Relaxed crystal structures

HfFeSi3 (P-6m2), relaxed in r2SCAN:
{"group": "P-6m2", "cell": {"a": 4.86, "c": 3.556}, "sites": [["Hf", "1a", 0, 0, 0], ["Fe", "1c", "1/3", "2/3", 0], ["Si", "3k", 0.5035, 0.4965, 0.5]]}

HfFeSi3 (P63/mmc), relaxed in r2SCAN:
{"group": "P6_3/mmc", "cell": {"a": 5.549, "c": 5.342}, "sites": [["Hf", "2d", "1/3", "2/3", 0.75], ["Fe", "2a", 0, 0, 0], ["Si", "6h", 0.1934, 0.3868, 0.25]]}

HfFeSi3 (Cmmm), relaxed in r2SCAN:
{"group": "Cmmm", "cell": {"a": 3.824, "b": 20.551, "c": 3.771}, "sites": [["Hf", "4j", 0, 0.3269, 0.5], ["Fe", "4i", 0, 0.112, 0], ["Si", "4j", 0, 0.058, 0.5], ["Si", "4i", 0, 0.2164, 0], ["Si", "4i", 0, 0.4418, 0]]}

HfFeSi3 (Cmmm), relaxed in r2SCAN:
{"group": "Cmmm", "cell": {"a": 3.719, "b": 20.325, "c": 3.712}, "sites": [["Hf", "4j", 0, 0.3232, 0.5], ["Fe", "2a", 0, 0, 0], ["Fe", "2c", 0.5, 0, 0.5], ["Si", "4j", 0, 0.0713, 0.5], ["Si", "4i", 0, 0.2126, 0], ["Si", "4i", 0, 0.4287, 0]]}

HfFeSi3 (Amm2), relaxed in r2SCAN:
{"group": "Amm2", "cell": {"a": 3.68, "b": 3.552, "c": 22.346}, "sites": [["Hf", "2b", 0.5, 0, 0.681], ["Hf", "2a", 0, 0, 0.8202], ["Fe", "2b", 0.5, 0, 0.4825], ["Fe", "2a", 0, 0, 0.1182], ["Si", "2b", 0.5, 0, 0.0528], ["Si", "2b", 0.5, 0, 0.914], ["Si", "2a", 0, 0, 0.5486], ["Si", "2a", 0, 0, 0.4183], ["Si", "2a", 0, 0, 0.2197], ["Si", "2b", 0.5, 0, 0.2844]]}

HfFeSi3 (Pnma), relaxed in r2SCAN:
{"group": "Pnma", "cell": {"a": 7.548, "b": 3.764, "c": 9.872}, "sites": [["Hf", "4c", 0.3087, 0.25, 0.019], ["Fe", "4c", 0.9225, 0.25, 0.1621], ["Si", "4c", 0.9504, 0.25, 0.9292], ["Si", "4c", 0.6318, 0.25, 0.1786], ["Si", "4c", 0.5779, 0.25, 0.8016]]}

HfFeSi3 (Immm), relaxed in r2SCAN:
{"group": "Immm", "cell": {"a": 3.754, "b": 3.764, "c": 160.759}, "sites": [["Hf", "4i", 0, 0, 0.366], ["Hf", "4j", 0.5, 0, 0.1528], ["Hf", "4j", 0.5, 0, 0.3346], ["Hf", "4i", 0, 0, 0.183], ["Hf", "4i", 0, 0, 0.3042], ["Hf", "4j", 0.5, 0, 0.2133], ["Hf", "4j", 0.5, 0, 0.2739], ["Hf", "4i", 0, 0, 0.2436], ["Fe", "2a", 0, 0, 0], ["Fe", "2c", 0.5, 0.5, 0], ["Fe", "4i", 0, 0, 0.0319], ["Fe", "4i", 0, 0, 0.0637], ["Fe", "4i", 0, 0, 0.0959], ["Fe", "4i", 0, 0, 0.4681], ["Fe", "4i", 0, 0, 0.4362], ["Fe", "4i", 0, 0, 0.4047], ["Fe", "4i", 0, 0, 0.1262], ["Si", "4j", 0.5, 0, 0.0087], ["Si", "4j", 0.5, 0, 0.0232], ["Si", "4j", 0.5, 0, 0.0405], ["Si", "4j", 0.5, 0, 0.0551], ["Si", "4j", 0.5, 0, 0.0724], ["Si", "4j", 0.5, 0, 0.087], ["Si", "4j", 0.5, 0, 0.1045], ["Si", "4j", 0.5, 0, 0.1192], ["Si", "4j", 0.5, 0, 0.4913], ["Si", "4j", 0.5, 0, 0.4768], ["Si", "4j", 0.5, 0, 0.4595], ["Si", "4j", 0.5, 0, 0.4449], ["Si", "4j", 0.5, 0, 0.4276], ["Si", "4j", 0.5, 0, 0.413], ["Si", "4j", 0.5, 0, 0.3955], ["Si", "4j", 0.5, 0, 0.3808], ["Si", "4i", 0, 0, 0.1395], ["Si", "4j", 0.5, 0, 0.3513], ["Si", "4j", 0.5, 0, 0.1694], ["Si", "4i", 0, 0, 0.321], ["Si", "4i", 0, 0, 0.1997], ["Si", "4j", 0.5, 0, 0.2907], ["Si", "4j", 0.5, 0, 0.2301], ["Si", "4i", 0, 0, 0.2604]]}

HfFeSi3 (Pba2), relaxed in r2SCAN:
{"group": "Pba2", "cell": {"a": 7.573, "b": 7.579, "c": 20.017}, "sites": [["Hf", "2a", 0, 0, 0.3125], ["Hf", "2b", 0, 0.5, 0.3085], ["Hf", "4c", 0.0006, 0.2483, 0.4579], ["Hf", "4c", 0.2499, -0.0011, 0.5609], ["Hf", "4c", 0.2494, 0.2487, 0.7058], ["Fe", "4c", 0.8093, 0.1888, 0.0011], ["Fe", "2a", 0, 0, 0.1048], ["Fe", "2a", 0, 0, 0.8918], ["Fe", "2b", 0, 0.5, 0.1432], ["Fe", "2b", 0, 0.5, 0.8653], ["Fe", "4c", 0.287, 0.2095, 0.2451], ["Si", "4c", 0.2741, 0.048, 0.0644], ["Si", "4c", 0.2725, 0.0476, 0.9377], ["Si", "4c", 0.5457, 0.226, 0.0637], ["Si", "4c", 0.5466, 0.2276, 0.9376], ["Si", "4c", 0.7761, 0.0362, 0.1862], ["Si", "4c", 0.7657, 0.0012, 0.8116], ["Si", "4c", 0.032, 0.2234, 0.187], ["Si", "4c", 0.0001, 0.2347, 0.8122], ["Si", "4c", 0.2518, 0.2475, 0.3529], ["Si", "4c", 0.251, -0.0009, 0.4265], ["Si", "4c", 0.0001, 0.2509, 0.5919], ["Si", "2a", 0, 0, 0.6688], ["Si", "2b", 0, 0.5, 0.6699]]}

HfFeSi3 (Immm), relaxed in r2SCAN:
{"group": "Immm", "cell": {"a": 3.742, "b": 3.744, "c": 40.969}, "sites": [["Hf", "4i", 0, 0, 0.3815], ["Hf", "4j", 0.5, 0, 0.1993], ["Fe", "4j", 0.5, 0, 0.0616], ["Fe", "4j", 0.5, 0, 0.4383], ["Si", "4i", 0, 0, 0.0285], ["Si", "4i", 0, 0, 0.4707], ["Si", "4i", 0, 0, 0.0915], ["Si", "4i", 0, 0, 0.1474], ["Si", "4j", 0.5, 0, 0.3183], ["Si", "4i", 0, 0, 0.25]]}

HfFeSi3 (P63/mmc), relaxed in r2SCAN:
{"group": "P6_3/mmc", "cell": {"a": 4.88, "c": 7.099}, "sites": [["Hf", "2b", 0, 0, 0.25], ["Fe", "2c", "1/3", "2/3", 0.25], ["Si", "6g", 0.5, 0, 0]]}

HfFeSi3 (C2221), relaxed in r2SCAN:
{"group": "C222_1", "cell": {"a": 6.716, "b": 8.673, "c": 4.745}, "sites": [["Hf", "4a", 0.1565, 0, 0], ["Fe", "4b", 0, 0.6897, 0.25], ["Si", "4b", 0, 0.4181, 0.25], ["Si", "8c", 0.203, 0.1626, 0.4906]]}
